Relaxed surfaces of NaHfAsO5 (C2/c)

Miller indices refer to the conventional cell with roughly a = 7.0 Å, b = 9.0 Å, c = 7.5 Å, beta = 114.7°. A slab's termination, or an adsorbate's site, needn't be the most stable one. Unless it was free, the lattice is the bulk crystal's, which may come from another functional.

A (100) slab (8 As, 8 Hf, 8 Na and 40 O atoms), relaxed in r2SCAN:
64
Lattice="7.4987 0 0 0 8.99 0 0 0 26.8352" pbc="T T F"
O 5.198 3.872 7.238
O 1.448 5.118 7.238
Na 1.979 2.972 7.983
Na 5.728 6.018 7.983
O 2.064 0.526 8.179
O 7.171 2.022 8.183
O 3.422 6.968 8.183
O 5.814 8.464 8.179
As 5.753 2.952 8.467
As 2.003 6.038 8.467
Hf 0.16 0.088 8.728
Hf 3.91 8.902 8.728
O 4.545 1.868 9.042
O 0.796 7.122 9.042
O 6.239 3.991 9.733
O 2.49 4.999 9.733
O 7.447 0.442 10.688
O 3.698 8.548 10.688
O 1.723 2.485 11.201
O 5.473 6.505 11.201
Hf 2.323 4.461 11.677
Hf 6.072 4.53 11.677
As 0.477 1.571 11.868
O 4.207 3.847 11.871
O 0.458 5.143 11.871
As 4.226 7.419 11.868
Na 4.29 1.608 11.989
Na 0.54 7.382 11.989
O 6.657 2.513 12.331
O 2.908 6.477 12.331
O 1.089 0.569 13.059
O 4.838 8.421 13.059
O 2.061 3.926 13.777
O 5.811 5.064 13.777
O 3.992 1.982 14.504
O 0.242 7.008 14.504
Na 6.359 2.887 14.846
Na 2.61 6.103 14.846
O 6.441 0.648 14.964
As 2.673 2.924 14.967
As 6.423 6.066 14.967
O 2.692 8.342 14.964
Hf 0.827 0.034 15.158
Hf 4.576 8.956 15.158
O 1.427 2.01 15.635
O 5.176 6.98 15.635
O 3.202 4.053 16.147
O 6.951 4.937 16.147
O 4.409 0.504 17.103
O 0.66 8.486 17.103
O 6.104 2.627 17.793
O 2.354 6.363 17.793
Hf 2.99 4.407 18.107
Hf 6.739 4.583 18.107
As 4.896 1.543 18.368
As 1.146 7.447 18.368
O 3.477 2.473 18.652
O 1.086 3.969 18.656
O 4.835 5.021 18.656
O 7.227 6.517 18.652
Na 1.171 1.523 18.852
Na 4.921 7.467 18.852
O 5.451 0.623 19.597
O 1.702 8.367 19.597
